Relaxed structures from a DFT study of CH3NCH adsorbed on Ir(111)

They can include metastable forms and reference structures, such as a clean host or a free molecule. Learned potentials proposed many of the starting structures, and made any amorphous part.

A slab (C2H4Ir96N), relaxed in rev-vdW-DF2 with the first 64 atoms held:
103
Lattice="10.9144 0 0 -5.4572 9.4522 0 0 0 27.5" pbc="T T F"
Ir 1.364 0.788 6
Ir 4.093 0.788 6
Ir 6.822 0.788 6
Ir 9.55 0.788 6
Ir 0 3.151 6
Ir 2.729 3.151 6
Ir 5.457 3.151 6
Ir 8.186 3.151 6
Ir -1.364 5.514 6
Ir 1.364 5.514 6
Ir 4.093 5.514 6
Ir 6.822 5.514 6
Ir -2.729 7.877 6
Ir 0 7.877 6
Ir 2.729 7.877 6
Ir 5.457 7.877 6
Ir 0 0 8.228
Ir 2.729 0 8.228
Ir 5.457 0 8.228
Ir 8.186 0 8.228
Ir -1.364 2.363 8.228
Ir 1.364 2.363 8.228
Ir 4.093 2.363 8.228
Ir 6.822 2.363 8.228
Ir -2.729 4.726 8.228
Ir 0 4.726 8.228
Ir 2.729 4.726 8.228
Ir 5.457 4.726 8.228
Ir -4.093 7.089 8.228
Ir -1.364 7.089 8.228
Ir 1.364 7.089 8.228
Ir 4.093 7.089 8.228
Ir 0 1.575 10.456
Ir 2.729 1.575 10.456
Ir 5.457 1.575 10.456
Ir 8.186 1.575 10.456
Ir -1.364 3.938 10.456
Ir 1.364 3.938 10.456
Ir 4.093 3.938 10.456
Ir 6.822 3.938 10.456
Ir -2.729 6.301 10.456
Ir 0 6.301 10.456
Ir 2.729 6.301 10.456
Ir 5.457 6.301 10.456
Ir -4.093 8.665 10.456
Ir -1.364 8.665 10.456
Ir 1.364 8.665 10.456
Ir 4.093 8.665 10.456
Ir 1.364 0.788 12.684
Ir 4.093 0.788 12.684
Ir 6.822 0.788 12.684
Ir 9.55 0.788 12.684
Ir 0 3.151 12.684
Ir 2.729 3.151 12.684
Ir 5.457 3.151 12.684
Ir 8.186 3.151 12.684
Ir -1.364 5.514 12.684
Ir 1.364 5.514 12.684
Ir 4.093 5.514 12.684
Ir 6.822 5.514 12.684
Ir -2.729 7.877 12.684
Ir 0 7.877 12.684
Ir 2.729 7.877 12.684
Ir 5.457 7.877 12.684
Ir 0.003 0.001 14.904
Ir 2.727 0.004 14.899
Ir -1.353 2.365 14.901
Ir 1.372 2.374 14.914
Ir 4.092 2.362 14.894
Ir 6.829 2.361 14.898
Ir -2.72 4.724 14.903
Ir 0.022 4.716 14.909
Ir 2.727 4.721 14.908
Ir 5.455 4.726 14.9
Ir -1.354 7.083 14.898
Ir 1.385 7.072 14.92
Ir 4.083 7.075 14.932
Ir 6.819 7.091 14.895
Ir 0.004 9.447 14.899
Ir 2.733 9.446 14.899
Ir 0.006 1.574 17.086
Ir 2.747 1.559 17.079
Ir 5.471 1.564 17.082
Ir 8.2 1.569 17.082
Ir -1.368 3.931 17.086
Ir 4.15 3.905 17.063
Ir 6.838 3.933 17.083
Ir -2.726 6.301 17.081
Ir -0.036 6.319 17.064
Ir 5.487 6.296 17.081
Ir -4.084 8.662 17.081
Ir -1.359 8.663 17.08
Ir 1.368 8.68 17.083
Ir 4.109 8.676 17.087
Ir 1.368 3.934 17.23
Ir 2.743 6.316 17.174
C 1.806 4.568 19.065
N 2.447 5.696 19.108
H 1.561 4.046 20.005
C 2.907 6.374 20.307
H 4.002 6.485 20.262
H 2.463 7.38 20.347
H 2.622 5.799 21.201

A slab (C2H4Ir96N), relaxed in rev-vdW-DF2 with the first 64 atoms held:
103
Lattice="10.9144 0 0 -5.4572 9.4522 0 0 0 27.5" pbc="T T F"
Ir 1.364 0.788 6
Ir 4.093 0.788 6
Ir 6.822 0.788 6
Ir 9.55 0.788 6
Ir 0 3.151 6
Ir 2.729 3.151 6
Ir 5.457 3.151 6
Ir 8.186 3.151 6
Ir -1.364 5.514 6
Ir 1.364 5.514 6
Ir 4.093 5.514 6
Ir 6.822 5.514 6
Ir -2.729 7.877 6
Ir 0 7.877 6
Ir 2.729 7.877 6
Ir 5.457 7.877 6
Ir 0 0 8.228
Ir 2.729 0 8.228
Ir 5.457 0 8.228
Ir 8.186 0 8.228
Ir -1.364 2.363 8.228
Ir 1.364 2.363 8.228
Ir 4.093 2.363 8.228
Ir 6.822 2.363 8.228
Ir -2.729 4.726 8.228
Ir 0 4.726 8.228
Ir 2.729 4.726 8.228
Ir 5.457 4.726 8.228
Ir -4.093 7.089 8.228
Ir -1.364 7.089 8.228
Ir 1.364 7.089 8.228
Ir 4.093 7.089 8.228
Ir 0 1.575 10.456
Ir 2.729 1.575 10.456
Ir 5.457 1.575 10.456
Ir 8.186 1.575 10.456
Ir -1.364 3.938 10.456
Ir 1.364 3.938 10.456
Ir 4.093 3.938 10.456
Ir 6.822 3.938 10.456
Ir -2.729 6.301 10.456
Ir 0 6.301 10.456
Ir 2.729 6.301 10.456
Ir 5.457 6.301 10.456
Ir -4.093 8.665 10.456
Ir -1.364 8.665 10.456
Ir 1.364 8.665 10.456
Ir 4.093 8.665 10.456
Ir 1.364 0.788 12.684
Ir 4.093 0.788 12.684
Ir 6.822 0.788 12.684
Ir 9.55 0.788 12.684
Ir 0 3.151 12.684
Ir 2.729 3.151 12.684
Ir 5.457 3.151 12.684
Ir 8.186 3.151 12.684
Ir -1.364 5.514 12.684
Ir 1.364 5.514 12.684
Ir 4.093 5.514 12.684
Ir 6.822 5.514 12.684
Ir -2.729 7.877 12.684
Ir 0 7.877 12.684
Ir 2.729 7.877 12.684
Ir 5.457 7.877 12.684
Ir 0.007 0.005 14.907
Ir 5.458 0.006 14.904
Ir 8.193 0.018 14.891
Ir -1.358 2.389 14.926
Ir 1.37 2.365 14.896
Ir 4.1 2.366 14.897
Ir 6.83 2.372 14.906
Ir -0.005 4.721 14.906
Ir 2.732 4.729 14.903
Ir 5.468 4.726 14.901
Ir 8.185 4.722 14.892
Ir -4.063 7.075 14.93
Ir -1.369 7.081 14.909
Ir 1.364 7.093 14.886
Ir 4.108 7.092 14.894
Ir -2.723 9.447 14.899
Ir 0.019 1.571 17.085
Ir 2.744 1.568 17.083
Ir 5.465 1.572 17.083
Ir 8.197 1.557 17.077
Ir 1.399 3.934 17.085
Ir 4.081 3.932 17.083
Ir 0.068 6.332 17.052
Ir 2.739 6.31 17.076
Ir 5.413 6.332 17.069
Ir -4.08 8.677 17.087
Ir -1.354 8.668 17.084
Ir 1.381 8.671 17.078
Ir 4.094 8.672 17.08
Ir -1.322 3.914 17.161
Ir 6.782 3.913 17.16
Ir -2.731 6.307 17.23
N -2.056 4.917 18.811
C 7.486 4.885 18.761
H 6.936 5.21 19.654
H -0.337 5.657 19.768
C -1.341 5.3 20.032
H -1.893 6.094 20.558
H -1.251 4.41 20.674

A slab (C2H4Ir96N), relaxed in rev-vdW-DF2 with the first 64 atoms held:
103
Lattice="10.9144 0 0 -5.4572 9.4522 0 0 0 27.5" pbc="T T F"
Ir 1.364 0.788 6
Ir 4.093 0.788 6
Ir 6.822 0.788 6
Ir 9.55 0.788 6
Ir 0 3.151 6
Ir 2.729 3.151 6
Ir 5.457 3.151 6
Ir 8.186 3.151 6
Ir -1.364 5.514 6
Ir 1.364 5.514 6
Ir 4.093 5.514 6
Ir 6.822 5.514 6
Ir -2.729 7.877 6
Ir 0 7.877 6
Ir 2.729 7.877 6
Ir 5.457 7.877 6
Ir 0 0 8.228
Ir 2.729 0 8.228
Ir 5.457 0 8.228
Ir 8.186 0 8.228
Ir -1.364 2.363 8.228
Ir 1.364 2.363 8.228
Ir 4.093 2.363 8.228
Ir 6.822 2.363 8.228
Ir -2.729 4.726 8.228
Ir 0 4.726 8.228
Ir 2.729 4.726 8.228
Ir 5.457 4.726 8.228
Ir -4.093 7.089 8.228
Ir -1.364 7.089 8.228
Ir 1.364 7.089 8.228
Ir 4.093 7.089 8.228
Ir 0 1.575 10.456
Ir 2.729 1.575 10.456
Ir 5.457 1.575 10.456
Ir 8.186 1.575 10.456
Ir -1.364 3.938 10.456
Ir 1.364 3.938 10.456
Ir 4.093 3.938 10.456
Ir 6.822 3.938 10.456
Ir -2.729 6.301 10.456
Ir 0 6.301 10.456
Ir 2.729 6.301 10.456
Ir 5.457 6.301 10.456
Ir -4.093 8.665 10.456
Ir -1.364 8.665 10.456
Ir 1.364 8.665 10.456
Ir 4.093 8.665 10.456
Ir 1.364 0.788 12.684
Ir 4.093 0.788 12.684
Ir 6.822 0.788 12.684
Ir 9.55 0.788 12.684
Ir 0 3.151 12.684
Ir 2.729 3.151 12.684
Ir 5.457 3.151 12.684
Ir 8.186 3.151 12.684
Ir -1.364 5.514 12.684
Ir 1.364 5.514 12.684
Ir 4.093 5.514 12.684
Ir 6.822 5.514 12.684
Ir -2.729 7.877 12.684
Ir 0 7.877 12.684
Ir 2.729 7.877 12.684
Ir 5.457 7.877 12.684
Ir 0.006 0.001 14.909
Ir 8.196 0.005 14.897
Ir -1.357 2.374 14.911
Ir 1.364 2.365 14.899
Ir 4.096 2.36 14.898
Ir 6.834 2.362 14.895
Ir -2.72 4.722 14.908
Ir -0.014 4.715 14.91
Ir 2.727 4.723 14.903
Ir 5.466 4.727 14.898
Ir -4.075 7.077 14.931
Ir -1.373 7.07 14.921
Ir 1.362 7.081 14.894
Ir 4.102 7.091 14.896
Ir -2.724 9.446 14.899
Ir 0.003 9.446 14.898
Ir 0.015 1.571 17.086
Ir 2.741 1.571 17.084
Ir 5.467 1.563 17.082
Ir 8.192 1.563 17.078
Ir 1.391 3.931 17.087
Ir 4.101 3.931 17.081
Ir 6.788 3.91 17.062
Ir 0.057 6.317 17.06
Ir 2.748 6.299 17.08
Ir 5.45 6.295 17.081
Ir -4.086 8.677 17.084
Ir -1.345 8.677 17.081
Ir 1.383 8.661 17.081
Ir 4.101 8.661 17.083
Ir -1.344 3.931 17.231
Ir -2.726 6.316 17.179
C -1.772 4.571 19.067
N -2.404 5.704 19.112
H -1.527 4.048 20.006
C -2.85 6.388 20.313
H 6.972 6.506 20.276
H -2.397 7.39 20.351
H -2.563 5.807 21.203

A slab (C2H4Ir96N), relaxed in rev-vdW-DF2 with the first 64 atoms held:
103
Lattice="10.9144 0 0 -5.4572 9.4522 0 0 0 27.5" pbc="T T F"
Ir 1.364 0.788 6
Ir 4.093 0.788 6
Ir 6.822 0.788 6
Ir 9.55 0.788 6
Ir 0 3.151 6
Ir 2.729 3.151 6
Ir 5.457 3.151 6
Ir 8.186 3.151 6
Ir -1.364 5.514 6
Ir 1.364 5.514 6
Ir 4.093 5.514 6
Ir 6.822 5.514 6
Ir -2.729 7.877 6
Ir 0 7.877 6
Ir 2.729 7.877 6
Ir 5.457 7.877 6
Ir 0 0 8.228
Ir 2.729 0 8.228
Ir 5.457 0 8.228
Ir 8.186 0 8.228
Ir -1.364 2.363 8.228
Ir 1.364 2.363 8.228
Ir 4.093 2.363 8.228
Ir 6.822 2.363 8.228
Ir -2.729 4.726 8.228
Ir 0 4.726 8.228
Ir 2.729 4.726 8.228
Ir 5.457 4.726 8.228
Ir -4.093 7.089 8.228
Ir -1.364 7.089 8.228
Ir 1.364 7.089 8.228
Ir 4.093 7.089 8.228
Ir 0 1.575 10.456
Ir 2.729 1.575 10.456
Ir 5.457 1.575 10.456
Ir 8.186 1.575 10.456
Ir -1.364 3.938 10.456
Ir 1.364 3.938 10.456
Ir 4.093 3.938 10.456
Ir 6.822 3.938 10.456
Ir -2.729 6.301 10.456
Ir 0 6.301 10.456
Ir 2.729 6.301 10.456
Ir 5.457 6.301 10.456
Ir -4.093 8.665 10.456
Ir -1.364 8.665 10.456
Ir 1.364 8.665 10.456
Ir 4.093 8.665 10.456
Ir 1.364 0.788 12.684
Ir 4.093 0.788 12.684
Ir 6.822 0.788 12.684
Ir 9.55 0.788 12.684
Ir 0 3.151 12.684
Ir 2.729 3.151 12.684
Ir 5.457 3.151 12.684
Ir 8.186 3.151 12.684
Ir -1.364 5.514 12.684
Ir 1.364 5.514 12.684
Ir 4.093 5.514 12.684
Ir 6.822 5.514 12.684
Ir -2.729 7.877 12.684
Ir 0 7.877 12.684
Ir 2.729 7.877 12.684
Ir 5.457 7.877 12.684
Ir 5.457 0.004 14.886
Ir 8.201 0.003 14.894
Ir -1.357 2.368 14.906
Ir 1.37 2.358 14.899
Ir 4.094 2.369 14.904
Ir 6.829 2.381 14.891
Ir 0.006 4.728 14.896
Ir 2.736 4.729 14.897
Ir 5.466 4.735 14.906
Ir -2.722 4.752 14.926
Ir -1.37 7.085 14.906
Ir 1.368 7.092 14.903
Ir 4.104 7.089 14.901
Ir 6.821 7.085 14.892
Ir -5.427 9.438 14.93
Ir -2.733 9.444 14.909
Ir 0.013 1.588 17.087
Ir 2.739 1.579 17.084
Ir 5.474 1.582 17.078
Ir 8.187 1.583 17.08
Ir -1.345 3.934 17.085
Ir 1.38 3.931 17.083
Ir 4.101 3.935 17.083
Ir 6.833 3.92 17.077
Ir 0.035 6.297 17.085
Ir 2.717 6.295 17.082
Ir -1.296 8.695 17.052
Ir 1.374 8.673 17.076
Ir 4.049 8.695 17.069
Ir -2.686 6.277 17.16
Ir 5.418 6.276 17.161
Ir -4.096 8.671 17.231
C 6.121 7.248 18.761
N -3.421 7.277 18.811
H 5.571 7.575 19.654
H -1.699 8.006 19.772
C -2.705 7.656 20.034
H -3.253 8.451 20.561
H -2.621 6.762 20.672
